Relaxed surfaces of Rb2Ra2TeMn3O12 (P-3m1)

Miller indices refer to the conventional cell with roughly a = 6.0 Å, c = 10.0 Å. A slab's termination, or an adsorbate's site, needn't be the most stable one. Unless it was free, the lattice is the bulk crystal's, which may come from another functional.

A (10-12) slab (12 Mn, 48 O, 8 Ra, 8 Rb and 4 Te atoms), relaxed in r2SCAN+U with the first 38 atoms held:
80
Lattice="5.9542 0 0 0 14.3509 0 0 0 31.0055" pbc="T T F"
O 1.272 6.588 12.288
O 4.682 6.588 12.288
O 1.719 13.785 12.322
O 4.235 13.785 12.322
Rb 2.977 9.057 13.424
Ra 0 1.984 13.53
O 2.977 1.665 13.582
O 0 8.88 13.599
Te 0 6.942 13.71
Mn 2.977 14.118 13.71
O 0 5.005 13.821
O 2.977 12.219 13.838
Ra 0 11.9 13.89
Rb 2.977 4.827 13.995
O 1.719 0.099 15.098
O 4.235 0.099 15.098
O 1.272 7.296 15.132
O 4.682 7.296 15.132
Mn 2.977 1.431 15.429
Mn 0 8.749 15.576
O 1.705 2.884 15.874
O 4.249 2.884 15.874
O 1.258 10.081 15.908
O 4.696 10.081 15.908
Rb 0 5.353 17.01
Ra 2.977 12.631 17.115
O 2.977 5.175 17.185
O 0 12.312 17.168
Te 2.977 3.238 17.296
Mn 0 10.413 17.296
O 2.977 1.301 17.406
O 0 8.515 17.424
Ra 2.977 8.196 17.476
Rb 0 1.123 17.581
O 1.705 3.592 18.718
O 4.249 3.592 18.718
O 1.258 10.746 18.684
O 4.696 10.746 18.684
O 5.059 1.376 7.22
O 1.555 0.707 8.132
Mn 0.277 1.663 8.222
O 0.728 3.294 8.369
O 4.043 3.612 9.099
O 5.698 1.623 9.89
Mn 5.568 3.619 9.913
Te 2.965 10.595 9.941
O 5.804 5.467 10.031
Rb 0.001 13.073 9.997
Ra 2.909 5.798 10.1
O 2.984 12.89 10.079
O 2.956 8.728 10.189
Ra 2.905 1.535 10.524
Rb 5.929 8.635 10.648
O 1.675 11.023 11.312
O 4.264 11.01 11.31
O 1.216 3.795 11.366
O 4.672 3.792 11.592
Mn 0.008 5.089 11.838
Mn 2.978 12.51 11.844
Mn 2.969 5.092 19.167
Mn 5.953 12.021 19.161
O 4.259 6.389 19.414
O 1.76 6.386 19.64
O 1.302 13.508 19.694
O 4.667 13.521 19.695
Rb 3.002 1.545 20.357
Ra 0.071 8.645 20.481
O 0.021 1.453 20.817
Ra 0.068 4.383 20.905
O 5.947 11.641 20.926
O 3.127 4.713 20.974
Rb 2.976 11.458 21.009
Mn 3.363 6.561 21.093
O 3.233 8.557 21.117
Te 0.011 13.936 21.064
O 4.888 6.568 21.907
O 2.248 6.886 22.636
Mn 2.699 8.517 22.784
O 1.42 9.473 22.874
O 3.87 8.803 23.787

A (10-10) slab (6 Mn, 24 O, 4 Ra, 4 Rb and 2 Te atoms), relaxed in r2SCAN+U:
40
Lattice="5.9542 0 0 0 9.9815 0 0 0 24.5126" pbc="T T F"
Rb 2.977 1.508 7.954
O 0 1.336 8.161
O 0 6.286 8.275
Ra 2.977 6.332 8.336
O 1.288 8.754 8.925
O 4.666 8.754 8.925
O 1.295 3.866 9.01
O 4.659 3.866 9.01
Te 0 0.066 9.596
Mn 0 2.675 9.636
Mn 0 5.048 9.71
Mn 0 7.464 9.681
O 1.277 1.333 10.353
O 4.678 1.333 10.353
O 1.259 6.305 10.448
O 4.695 6.305 10.448
O 0 3.793 11.141
O 0 8.829 11.12
Ra 2.977 3.486 11.471
Rb 2.977 8.848 11.456
Rb 0 1.132 13.099
Ra 0 6.496 13.084
O 2.977 1.153 13.435
O 2.977 6.188 13.413
O 1.718 3.676 14.107
O 4.236 3.676 14.107
O 1.701 8.649 14.201
O 4.254 8.649 14.201
Mn 2.977 4.933 14.845
Mn 2.977 2.517 14.874
Mn 2.977 7.306 14.919
Te 2.977 9.916 14.959
O 1.682 6.116 15.545
O 4.272 6.116 15.545
O 1.689 1.227 15.629
O 4.265 1.227 15.629
Ra 0 3.649 16.219
O 2.977 3.695 16.28
O 2.977 8.646 16.394
Rb 0 8.473 16.602

A (01-11) slab (18 Mn, 72 O, 12 Ra, 12 Rb and 6 Te atoms), relaxed in r2SCAN+U with the first 48 atoms held:
120
Lattice="11.6225 0 0 3.0505 11.5095 0 0 0 29.4425" pbc="T T F"
O 10.534 3.367 12.32
O 12.06 9.122 12.32
Rb 9.659 0.519 12.541
Rb 11.185 6.274 12.541
O 3.816 0.766 12.642
O 4.461 3.198 12.642
O 5.341 6.52 12.642
O 5.986 8.953 12.642
Mn 2.761 2.347 12.724
Mn 4.286 8.102 12.724
O 1.061 1.496 12.805
O 1.706 3.928 12.805
O 2.587 7.25 12.805
O 3.231 9.683 12.805
Rb 7.485 4.175 12.906
Rb 9.01 9.929 12.906
O 6.61 1.327 13.127
O 8.135 7.082 13.127
Mn 4.816 1.802 13.822
Mn 6.342 7.557 13.822
O 3.171 2.238 14.578
O 4.697 7.993 14.578
O 8.788 2.066 14.944
Ra 3.974 5.105 14.899
O 9.661 5.361 14.943
O 10.313 7.821 14.944
Ra 5.499 10.86 14.899
O 11.186 11.116 14.943
Te 7.047 1.211 15.014
Te 8.572 6.966 15.014
O 5.306 0.356 15.085
O 5.958 2.816 15.085
Ra 11.645 3.072 15.129
O 6.832 6.111 15.085
O 7.483 8.571 15.085
Ra 13.17 8.827 15.129
O 10.923 0.184 15.45
O 12.448 5.939 15.45
Mn 9.278 0.62 16.206
Mn 10.803 6.375 16.206
O 7.484 1.095 16.901
O 9.009 6.85 16.901
Rb 8.134 4.002 17.122
Rb 9.66 9.757 17.122
O 1.41 0.927 17.223
O 2.291 4.249 17.223
O 2.936 6.681 17.223
O 3.816 10.003 17.223
O 6.797 3.715 7.779
O 8.322 9.47 7.779
O 3.309 0.288 7.89
O 4.834 6.043 7.89
Rb 1.744 2.581 8.148
Rb 3.269 8.336 8.148
Rb 9.12 0.825 8.215
Rb 10.645 6.58 8.215
O 6.527 0.262 8.261
O 8.052 6.016 8.261
Mn 5.432 4.606 8.383
Mn 6.957 10.361 8.383
O 9.751 3.762 8.503
O 11.276 9.516 8.503
O 4.181 3.603 8.845
O 5.706 9.358 8.845
Mn 7.992 4.5 9.02
Mn 9.517 10.255 9.02
O 6.302 4.818 9.925
O 7.828 10.573 9.925
Ra 5.749 1.741 10.336
O 11.215 1.896 10.314
Ra 7.275 7.496 10.336
O 12.741 7.651 10.314
O 8.392 2.631 10.418
Te 10.07 3.503 10.392
O 11.876 4.326 10.361
O 9.917 8.386 10.418
Te 11.595 9.258 10.392
O 13.401 10.08 10.361
O 9.08 5.141 10.557
O 10.605 10.896 10.557
O 2.342 2.438 10.881
Ra 3.2 5.298 10.887
O 3.868 8.193 10.881
Ra 4.725 11.053 10.887
Mn 12.302 2.899 11.606
Mn 13.828 8.654 11.606
Mn 11.358 0.069 17.289
Mn 12.883 5.823 17.289
O 10.272 1.664 17.368
O 11.15 4.975 17.368
O 11.798 7.419 17.368
O 12.675 10.73 17.368
Rb 4.571 1.867 17.765
Rb 6.097 7.622 17.765
O 5.202 4.779 18.132
O 6.727 10.534 18.132
Mn 3.282 5.288 18.527
Mn 4.807 11.043 18.527
O 1.563 5.743 19.141
O 3.089 11.498 19.141
Ra 0.904 2.838 19.274
Ra 2.43 8.593 19.274
Ra 8.579 0.805 19.518
Ra 10.104 6.56 19.518
O 2.69 0.634 19.765
O 3.548 3.869 19.765
O 4.216 6.388 19.765
O 5.074 9.624 19.765
O 6.883 3.012 19.853
O 9.655 3.599 19.872
O 7.539 5.483 19.854
O 8.408 8.766 19.853
O 11.18 9.353 19.872
O 9.064 11.238 19.854
Te 5.339 4.743 20.073
Te 6.864 10.497 20.073
Mn 8.149 3.998 20.575
Mn 9.675 9.753 20.575
O 8.16 3.994 22.162
O 9.685 9.749 22.162

A (01-12) slab (12 Mn, 48 O, 8 Ra, 8 Rb and 4 Te atoms, net moment 2 μB), relaxed in r2SCAN+U with the first 34 atoms held:
80
Lattice="5.9542 0 0 0 14.3511 0 0 0 30.286" pbc="T T F"
O 1.258 2.561 12.323
O 4.696 2.561 12.323
O 1.705 9.703 12.346
O 4.249 9.703 12.346
Ra 0 7.39 13.322
Rb 2.977 0.112 13.427
O 0 0.293 13.599
O 2.977 7.452 13.638
Mn 0 2.273 13.666
O 0 4.127 13.839
Mn 2.977 9.306 13.812
O 2.977 11.287 13.879
Rb 0 11.467 14.051
Ra 2.977 4.19 14.156
O 1.272 1.876 15.132
O 4.682 1.876 15.132
O 1.719 9.018 15.154
O 4.235 9.018 15.154
Te 0 0.466 15.532
Mn 2.977 7.642 15.532
O 1.719 6.265 15.909
O 4.235 6.265 15.909
O 1.272 13.408 15.932
O 4.682 13.408 15.932
Ra 2.977 11.094 16.907
Rb 0 3.816 17.013
O 2.977 3.997 17.185
O 0 11.157 17.224
Mn 2.977 5.977 17.251
O 2.977 7.831 17.425
Mn 0 13.011 17.398
O 0 0.64 17.465
Rb 2.977 0.821 17.636
Ra 0 7.894 17.742
O 2.957 1.789 7.782
Te 0.455 7.294 7.963
O 1.73 8.572 8.103
Mn 2.999 0.264 8.418
O 4.588 5.444 8.716
O 1.305 5.723 8.675
O 1.748 13.306 8.767
O 4.277 13.319 8.786
Rb 0.125 10.888 9.273
O 5.727 7.432 9.781
Ra 2.898 3.522 9.912
Mn 5.863 5.469 10.022
O 3.022 10.975 10.018
O 5.95 3.607 10.078
Mn 3.01 12.917 10.056
O 2.992 0.525 10.241
Rb 2.959 7.659 10.507
Ra 0.011 0.326 10.733
O 1.179 5.348 11.462
O 4.659 5.28 11.478
O 1.713 12.531 11.526
O 4.256 12.549 11.561
Mn 5.939 3.951 11.923
Te 2.986 11.114 11.935
O 1.721 5.573 18.727
O 4.26 5.637 18.733
O 1.282 12.763 18.733
O 4.728 12.715 18.768
Te 3.043 4.167 19.15
O 1.571 10.117 19.111
Mn 0.192 11.22 19.087
O 1.728 2.704 19.409
O 4.357 2.853 19.483
O 4.783 9.924 19.473
Ra 5.753 0.713 20.207
Rb 2.783 7.774 20.442
Ra 2.939 12.074 20.789
O 3.012 0.592 20.887
Mn 2.535 2.272 21.043
O 2.869 4.343 21.038
O 0.195 11.319 21.049
Mn 5.374 9.721 21.141
Rb 0.006 4.825 21.23
O 0.135 8.246 21.217
O 1.193 2.254 22.048
O 4.014 9.841 22.052

A (0001) slab (12 Mn, 48 O, 8 Ra, 8 Rb and 4 Te atoms), relaxed in r2SCAN+U with the first 42 atoms held:
80
Lattice="5.9542 0 0 0 10.3112 0 0 0 35.8829" pbc="T T F"
Mn 0 0 12.951
Mn 2.977 5.156 12.951
O 0 1.453 14.179
O 1.719 4.429 14.179
O 4.235 4.429 14.179
O 2.977 6.609 14.179
O 1.258 9.585 14.179
O 4.696 9.585 14.179
Ra 2.977 1.718 14.363
Ra 0 6.874 14.363
Mn 0 0 15.344
Mn 2.977 5.156 15.344
O 1.272 0.734 16.674
O 4.682 0.734 16.674
Rb 0 3.437 16.676
O 2.977 3.686 16.673
O 1.705 5.89 16.674
O 4.249 5.89 16.674
Rb 2.977 8.593 16.676
O 0 8.842 16.673
Te 0 0 17.941
Te 2.977 5.155 17.941
O 0 1.469 19.209
Rb 2.977 1.718 19.207
O 1.705 4.421 19.209
O 4.249 4.421 19.209
O 2.977 6.625 19.209
Rb 0 6.874 19.207
O 1.272 9.576 19.209
O 4.682 9.576 19.209
Mn 0 0 20.539
Mn 2.977 5.155 20.539
Ra 0 3.437 21.52
Ra 2.977 8.593 21.52
O 1.258 0.726 21.704
O 4.696 0.726 21.704
O 2.977 3.702 21.704
O 1.719 5.882 21.704
O 4.235 5.882 21.704
O 0 8.858 21.704
Mn 0 0 22.932
Mn 2.977 5.155 22.932
Te 2.977 5.066 7.952
O 2.977 6.598 9.029
O 1.675 4.351 9.096
O 4.279 4.351 9.096
Rb 2.977 1.505 9.54
Rb 0 6.991 9.635
O 1.319 9.497 9.621
O 4.635 9.497 9.621
O 0 1.464 9.657
Mn 0 10.225 10.298
Mn 2.977 5.133 10.55
Ra 0 3.207 11.744
O 2.977 3.71 11.68
O 1.737 5.854 11.664
O 4.217 5.854 11.664
O 1.288 0.74 11.84
O 4.666 0.74 11.84
O 0 8.865 11.794
Ra 2.977 8.773 11.858
O 1.689 4.415 24.043
O 4.265 4.415 24.043
Ra 0 6.693 24.024
Ra 2.977 1.949 24.139
O 2.977 6.602 24.088
O 0 1.446 24.202
O 1.24 9.613 24.219
O 4.714 9.613 24.219
Mn 0 0.023 25.333
Mn 2.977 5.242 25.584
O 2.977 3.692 26.226
Rb 2.977 8.477 26.247
Rb 0 3.651 26.344
O 1.658 5.97 26.261
O 4.296 5.97 26.261
O 1.302 0.804 26.788
O 4.652 0.804 26.788
O 0 8.869 26.853
Te 0 0.089 27.93

A (10-11) slab (18 Mn, 72 O, 12 Ra, 12 Rb and 6 Te atoms), relaxed in r2SCAN+U with the first 52 atoms held:
120
Lattice="11.6225 0 0 -3.0502 11.5096 0 0 0 29.5282" pbc="T T F"
O 5.085 3.112 12.253
Mn 3.291 3.952 12.295
O 4.433 5.571 12.253
O 3.56 8.866 12.253
Mn 1.766 9.707 12.295
O 2.908 11.326 12.253
O 2.291 2.386 12.406
O 1.646 4.818 12.406
O 0.766 8.14 12.406
O 0.121 10.573 12.406
Rb 8.134 2.156 12.541
Rb 6.609 7.911 12.541
O 7.263 5.005 12.764
O 5.737 10.76 12.764
Te 5.522 4.544 13.487
Te 3.997 10.299 13.487
O 3.781 4.082 14.211
O 2.256 9.837 14.211
Rb 4.435 1.176 14.433
Rb 2.909 6.931 14.433
O 10.278 0.947 14.568
O 9.397 4.269 14.569
O 8.753 6.702 14.568
O 7.872 10.024 14.569
O 7.484 0.221 14.722
O 6.611 3.516 14.722
Mn 7.753 5.135 14.679
O 5.959 5.976 14.722
O 5.086 9.271 14.722
Mn 6.227 10.89 14.679
Ra 0.924 3.326 14.899
Ra -0.601 9.08 14.899
O 1.41 0.375 15.051
O -0.115 6.13 15.051
Mn 9.808 5.68 15.778
Mn 8.283 11.434 15.778
O 8.108 5.229 16.505
O 6.583 10.984 16.505
Ra 8.595 2.279 16.656
Ra 7.07 8.034 16.656
O 2.908 2.088 16.834
O 2.034 5.383 16.834
O 1.383 7.843 16.834
O 0.509 11.138 16.834
Mn 1.766 0.47 16.876
Mn 0.241 6.224 16.876
O 0.121 1.335 16.987
O -0.76 4.658 16.987
O -1.404 7.09 16.987
O -2.285 10.412 16.987
Rb 5.084 4.428 17.122
Rb 3.559 10.183 17.122
Rb 0.139 0.039 8.068
O 10.482 2.779 8.098
Rb -1.386 5.793 8.068
O 8.957 8.534 8.098
Te 8.451 2.241 8.748
Te 6.925 7.995 8.748
O 6.806 1.804 9.623
O 5.281 7.559 9.623
O 9.604 1.202 9.902
Mn 10.812 2.866 9.88
O 8.938 3.714 9.902
O 8.078 6.957 9.902
Mn 9.287 8.621 9.88
O 7.413 9.468 9.902
O 0.832 1.975 9.983
O 0.176 4.453 9.983
O -0.693 7.73 9.983
O -1.349 10.208 9.983
Rb 6.2 4.723 10.055
Rb 4.675 10.478 10.055
Ra 4.11 1.09 10.535
O 2.992 3.873 10.493
Ra 2.586 6.845 10.535
O 1.466 9.628 10.493
Mn 1.199 3.398 11.154
Mn -0.326 9.153 11.154
O -0.486 2.952 11.847
O -2.011 8.707 11.847
Ra 0.137 0.037 12.083
Ra -1.388 5.792 12.083
O 5.736 1.559 17.336
O 4.211 7.314 17.336
Te 4.003 1.063 18.092
Te 2.478 6.817 18.092
O 2.248 0.606 18.779
O 0.723 6.36 18.779
O 7.885 0.75 19.022
O 6.36 6.505 19.022
Rb 1.451 3.472 19.05
Rb -0.074 9.227 19.05
Mn 6.282 1.662 19.241
Mn 4.757 7.417 19.241
O 5.113 0.012 19.263
O 4.465 2.5 19.318
O 7.336 3.188 19.269
Ra 9.249 5.442 19.312
O 3.588 5.766 19.263
O 2.94 8.255 19.318
O 5.811 8.943 19.269
Ra 7.724 11.196 19.312
O 10.182 2.426 19.853
O 8.657 8.181 19.853
Mn 8.379 1.811 20.526
Mn 6.854 7.566 20.526
O 6.626 1.565 21.058
Ra 5.564 4.47 21.073
O 5.101 7.32 21.058
Ra 4.039 10.225 21.073
O -0.463 4.516 21.227
O -1.988 10.271 21.227
O 9.057 0.398 21.285
O 7.532 6.153 21.285
Mn 10.575 3.04 21.434
Mn 9.05 8.795 21.434
O 8.936 3.084 21.875
O 7.411 8.839 21.875
O -0.148 2.034 22.239
O -1.673 7.789 22.239

A (11-22) slab (18 Mn, 72 O, 12 Ra, 12 Rb and 6 Te atoms), relaxed in r2SCAN+U with the first 62 atoms held:
120
Lattice="10.3112 0 0 -0.0002 11.6225 0 0 0 32.5181" pbc="T T F"
Te 5.156 4.575 12.424
Mn 0 10.387 12.424
O 9.585 0.464 12.875
O 4.421 6.316 12.867
O 3.687 3.487 13.073
Rb 8.593 3.488 13.072
Ra 3.437 9.174 13.148
O 8.858 9.332 13.053
O 9.577 6.538 13.238
O 4.429 0.7 13.271
Mn 0 8.331 13.65
Mn 5.156 2.345 13.755
O 0.726 9.976 14.134
O 5.89 4.138 14.166
Ra 1.719 1.503 14.257
O 1.469 7.19 14.331
Rb 6.874 7.188 14.332
O 6.609 1.344 14.351
O 0.735 4.36 14.538
O 5.882 10.212 14.529
Mn 5.156 0.289 14.981
Te 0 6.101 14.981
O 4.429 1.989 15.432
O 9.577 7.841 15.424
Rb 3.437 5.013 15.629
O 8.842 5.012 15.63
O 3.703 10.857 15.61
Ra 8.593 10.699 15.704
O 9.585 2.225 15.827
O 4.421 8.063 15.795
Mn 5.156 9.857 16.207
Mn 0 3.87 16.311
O 0.735 5.664 16.723
O 5.882 11.501 16.691
Ra 6.874 3.028 16.814
O 1.453 2.87 16.908
Rb 1.718 8.713 16.889
O 6.625 8.715 16.888
O 0.727 0.115 17.086
O 5.89 5.885 17.094
Mn 0 1.815 17.537
Te 5.156 7.626 17.537
O 9.585 3.514 17.989
O 4.421 9.367 17.981
O 8.858 0.76 18.167
O 3.687 6.537 18.187
Rb 8.593 6.539 18.186
Ra 3.437 0.601 18.261
O 4.429 3.75 18.384
O 9.577 9.588 18.352
Mn 0 11.382 18.763
Mn 5.156 5.395 18.868
O 0.727 1.404 19.247
O 5.89 7.189 19.28
Ra 1.719 4.553 19.37
O 1.469 10.24 19.445
Rb 6.874 10.238 19.446
O 6.609 4.395 19.465
O 5.882 1.64 19.643
O 0.735 7.41 19.651
Mn 5.156 3.34 20.094
Te 0 9.151 20.094
O 5.093 9.619 8.116
O 3.457 0.262 8.197
Mn 4.891 11.254 8.681
O 6.079 0.747 8.939
Rb 6.65 3.653 9.266
Ra 1.791 10.134 9.426
O 0.844 1.038 9.484
O 5.978 7.156 9.469
Te 10.262 3.137 9.719
Mn 5.401 8.903 9.839
O 7.081 9.549 9.892
O 9.466 4.768 10.24
O 4.548 10.604 10.314
O 8.881 1.97 10.375
O 3.789 7.958 10.403
Rb 3.419 1.878 10.614
O 4.394 4.955 10.691
O 9.662 10.777 10.716
Ra 8.509 7.337 10.81
Mn 5.095 6.798 11.021
Mn 0.067 0.827 11.088
O 0.784 2.726 11.419
O 5.862 8.392 11.637
Ra 7.008 0.043 11.673
O 6.617 5.624 11.75
O 1.491 11.438 11.833
Rb 1.741 5.545 11.85
O 5.891 2.826 11.973
O 0.735 8.655 11.963
O 9.576 10.9 20.545
O 4.42 5.071 20.555
O 3.665 2.289 20.685
Rb 3.415 8.181 20.668
Ra 8.459 2.061 20.845
O 8.85 8.103 20.768
O 9.605 5.335 20.882
O 4.372 11.001 21.1
Mn 5.089 1.277 21.431
Mn 0.061 6.928 21.497
Ra 6.957 6.389 21.709
O 5.805 2.949 21.802
O 0.762 8.771 21.827
Rb 1.737 0.226 21.904
O 6.586 0.134 22.143
O 1.367 5.768 22.116
O 0.608 3.123 22.204
O 6.001 8.959 22.278
O 8.386 4.178 22.627
Mn 10.066 4.824 22.679
Te 5.205 10.589 22.799
O 4.312 1.066 23.034
O 9.489 6.571 23.049
Ra 3.365 3.593 23.092
Rb 8.817 10.073 23.252
O 9.388 1.357 23.579
Mn 0.265 2.472 23.837
O 1.698 1.842 24.321
O 0.063 4.107 24.402

A (01-12) slab (12 Mn, 48 O, 8 Ra, 8 Rb and 4 Te atoms, net moment 0.1 μB), relaxed in r2SCAN+U with the first 34 atoms held:
80
Lattice="5.9542 0 0 0 14.3511 0 0 0 30.2633" pbc="T T F"
O 1.705 2.295 12.323
O 4.249 2.295 12.323
O 1.258 9.503 12.301
O 4.696 9.503 12.301
Ra 0 14.332 13.299
Rb 2.977 7.055 13.404
O 2.977 0.044 13.616
O 0 7.235 13.576
Mn 0 9.215 13.643
Mn 2.977 1.898 13.789
O 0 11.069 13.816
O 2.977 3.878 13.856
Rb 0 4.059 14.028
Ra 2.977 11.132 14.133
O 1.719 1.61 15.132
O 4.235 1.61 15.132
O 1.272 8.818 15.109
O 4.682 8.818 15.109
Mn 2.977 0.233 15.509
Te 0 7.409 15.509
O 1.272 5.999 15.909
O 4.682 5.999 15.909
O 1.719 13.208 15.886
O 4.235 13.208 15.886
Ra 2.977 3.685 16.885
Rb 0 10.759 16.99
O 0 3.748 17.202
O 2.977 10.939 17.162
Mn 2.977 12.92 17.229
O 2.977 0.423 17.402
Mn 0 5.602 17.375
O 0 7.582 17.442
Rb 2.977 7.763 17.614
Ra 0 0.485 17.719
Te 0.351 13.811 7.538
O 3.011 8.79 7.79
O 0.686 1.13 8.164
Mn 3 7.254 8.412
O 1.741 5.942 8.735
O 4.258 5.943 8.746
O 1.477 12.825 8.72
O 4.87 13.289 8.676
Rb 0.05 3.644 9.156
O 3 3.561 9.983
Mn 2.995 5.525 10.029
Ra 2.995 10.503 9.954
O 0.006 10.443 10.062
Mn 0.075 12.518 10.068
Rb 2.988 0.447 10.229
O 2.991 7.481 10.234
Ra 0.012 7.37 10.706
O 4.739 12.312 11.427
O 1.713 5.13 11.492
O 4.251 5.136 11.511
O 1.288 12.253 11.503
Te 2.981 3.714 11.911
Mn 0.008 10.873 11.857
O 4.537 5.482 18.56
O 4.308 12.563 18.702
O 1.13 5.347 18.831
O 1.811 12.429 18.813
Te 3.159 11.036 19.078
O 4.107 2.954 19.238
O 4.527 9.815 19.237
Mn 5.534 4.056 19.265
O 1.793 9.635 19.561
O 0.737 2.59 19.837
Ra 5.675 7.453 20.216
Rb 3.205 0.342 20.402
O 0.206 0.197 20.652
O 5.398 4.777 20.907
Ra 2.752 4.26 21.031
O 3.061 11.091 21.111
Rb 0.01 11.869 21.081
Mn 0.314 1.737 21.284
Mn 2.349 9.444 21.268
O 3.163 8.023 21.365
O 4.856 2.166 21.898
O 0.975 9.388 22.124
O 1.608 1.917 22.242

A (01-12) slab (12 Mn, 48 O, 8 Ra, 8 Rb and 4 Te atoms, net moment 1 μB), relaxed in r2SCAN+U with the first 34 atoms held:
80
Lattice="5.9542 0 0 0 14.3511 0 0 0 30.2633" pbc="T T F"
O 1.705 2.295 12.323
O 4.249 2.295 12.323
O 1.258 9.503 12.301
O 4.696 9.503 12.301
Ra 0 14.332 13.299
Rb 2.977 7.055 13.404
O 2.977 0.044 13.616
O 0 7.235 13.576
Mn 0 9.215 13.643
Mn 2.977 1.898 13.789
O 0 11.069 13.816
O 2.977 3.878 13.856
Rb 0 4.059 14.028
Ra 2.977 11.132 14.133
O 1.719 1.61 15.132
O 4.235 1.61 15.132
O 1.272 8.818 15.109
O 4.682 8.818 15.109
Mn 2.977 0.233 15.509
Te 0 7.409 15.509
O 1.272 5.999 15.909
O 4.682 5.999 15.909
O 1.719 13.208 15.886
O 4.235 13.208 15.886
Ra 2.977 3.685 16.885
Rb 0 10.759 16.99
O 0 3.748 17.202
O 2.977 10.939 17.162
Mn 2.977 12.92 17.229
O 2.977 0.423 17.402
Mn 0 5.602 17.375
O 0 7.582 17.442
Rb 2.977 7.763 17.614
Ra 0 0.485 17.719
Te 0.354 13.811 7.539
O 3.005 8.789 7.789
O 0.692 1.127 8.169
Mn 3 7.252 8.411
O 1.742 5.941 8.735
O 4.259 5.941 8.746
O 1.477 12.819 8.719
O 4.873 13.289 8.676
Rb 0.052 3.641 9.161
O 3 3.561 9.983
Mn 2.996 5.524 10.029
Ra 2.994 10.496 9.957
O 0.006 10.446 10.061
Mn 0.075 12.51 10.065
Rb 2.987 0.442 10.237
O 2.993 7.48 10.233
Ra 0.012 7.362 10.709
O 4.739 12.309 11.423
O 1.713 5.13 11.491
O 4.252 5.136 11.511
O 1.287 12.251 11.501
Te 2.981 3.713 11.912
Mn 0.008 10.874 11.861
O 4.556 5.467 18.574
O 4.306 12.558 18.696
O 1.15 5.337 18.805
O 1.809 12.419 18.811
Te 3.162 11.034 19.077
O 4.198 2.919 19.196
O 4.532 9.813 19.234
Mn 5.585 4.026 19.256
O 1.806 9.624 19.567
O 0.808 2.601 19.784
Ra 5.687 7.469 20.206
Rb 3.15 0.258 20.48
O 0.144 0.202 20.566
O 5.516 4.734 20.875
Ra 2.794 4.118 21.078
O 3.063 11.103 21.108
Rb 0.014 11.896 21.089
Mn 0.245 1.739 21.231
Mn 2.36 9.454 21.278
O 3.202 8.053 21.397
O 4.768 2.134 21.891
O 0.979 9.387 22.121
O 1.539 1.909 22.221

A (10-11) slab (18 Mn, 72 O, 12 Ra, 12 Rb and 6 Te atoms), relaxed in r2SCAN+U with the first 54 atoms held:
120
Lattice="11.6225 0 0 -3.0502 11.5096 0 0 0 29.6633" pbc="T T F"
O 5.085 3.112 12.253
Mn 3.291 3.952 12.295
O 4.433 5.571 12.253
O 3.56 8.866 12.253
Mn 1.766 9.707 12.295
O 2.908 11.326 12.253
O 2.291 2.386 12.406
O 1.646 4.818 12.406
O 0.766 8.14 12.406
O 0.121 10.573 12.406
Rb 8.134 2.156 12.541
Rb 6.609 7.911 12.541
O 7.263 5.005 12.764
O 5.737 10.76 12.764
Te 5.522 4.544 13.487
Te 3.997 10.299 13.487
O 3.781 4.082 14.211
O 2.256 9.837 14.211
Rb 4.435 1.176 14.433
Rb 2.909 6.931 14.433
O 10.278 0.947 14.568
O 9.397 4.269 14.569
O 8.753 6.702 14.568
O 7.872 10.024 14.569
O 7.484 0.221 14.722
O 6.611 3.516 14.722
Mn 7.753 5.135 14.679
O 5.959 5.976 14.722
O 5.086 9.271 14.722
Mn 6.227 10.89 14.679
Ra 0.924 3.326 14.899
Ra -0.601 9.08 14.899
O 1.41 0.375 15.051
O -0.115 6.13 15.051
Mn 9.808 5.68 15.778
Mn 8.283 11.434 15.778
O 8.108 5.229 16.505
O 6.583 10.984 16.505
Ra 8.595 2.279 16.656
Ra 7.07 8.034 16.656
O 2.908 2.088 16.834
O 2.034 5.383 16.834
O 1.383 7.843 16.834
O 0.509 11.138 16.834
Mn 1.766 0.47 16.876
Mn 0.241 6.224 16.876
O 0.121 1.335 16.987
O -0.76 4.658 16.987
O -1.404 7.09 16.987
O -2.285 10.412 16.987
Rb 5.084 4.428 17.122
Rb 3.559 10.183 17.122
O 5.737 1.522 17.345
O 4.212 7.277 17.345
Rb -1.361 5.889 8.034
O 10.403 2.827 8.076
O 8.949 8.444 8.145
Te 8.573 2.272 8.782
Te 6.93 7.985 8.788
O 6.819 1.803 9.301
O 5.264 7.553 9.648
Mn 9.284 8.619 9.894
O 9.599 1.233 9.992
O 0.835 1.998 10.005
Mn 10.842 2.872 9.957
O 8.913 3.73 9.956
O 0.168 4.451 9.978
Rb 6.128 4.708 10.032
O 8.061 6.924 9.955
O -0.697 7.712 10.007
O 7.418 9.425 9.978
O -1.337 10.198 10.02
Rb 4.621 10.455 10.015
Ra 3.648 0.92 10.414
O 2.966 3.872 10.489
Ra 2.592 6.878 10.538
O 1.456 9.62 10.492
Mn 1.22 3.421 11.169
Mn -0.333 9.132 11.176
O -0.511 2.966 11.822
O -2.012 8.692 11.88
Ra 8.493 11.412 11.935
Ra -1.463 5.841 12.075
Te 3.998 1.07 18.093
Te 2.482 6.811 18.067
O 2.26 0.607 18.806
O 0.742 6.348 18.774
Rb 1.349 3.408 18.927
Rb -0.202 9.209 18.911
O 7.834 0.804 19.049
Mn 6.252 1.713 19.237
O 7.283 3.271 19.175
O 6.387 6.526 19.236
O 5.655 8.925 19.155
O 5.093 0.054 19.308
O 4.446 2.55 19.289
Ra 9.296 5.504 19.262
O 3.548 5.74 19.315
Mn 4.719 7.346 19.299
O 2.881 8.203 19.346
O 10.082 2.546 19.684
O 8.423 8.508 19.739
Ra 8.225 11.408 19.988
Mn 8.374 1.99 20.445
Mn 6.696 8.094 20.523
O 6.596 1.751 21.047
Ra 5.751 4.507 21.009
O -0.324 4.563 21.002
O -1.066 7.373 20.968
Ra 4.043 10.41 21.031
O 5.009 7.433 21.108
O 9.053 0.62 21.324
Mn 10.586 3.107 21.305
Mn 9.188 8.215 21.328
Rb 1.431 6.525 21.525
O 6.633 9.556 21.472
O 8.889 3.302 21.727
O 7.828 7.14 21.708
O 0.004 2.015 21.902
O -2.133 9.659 21.993
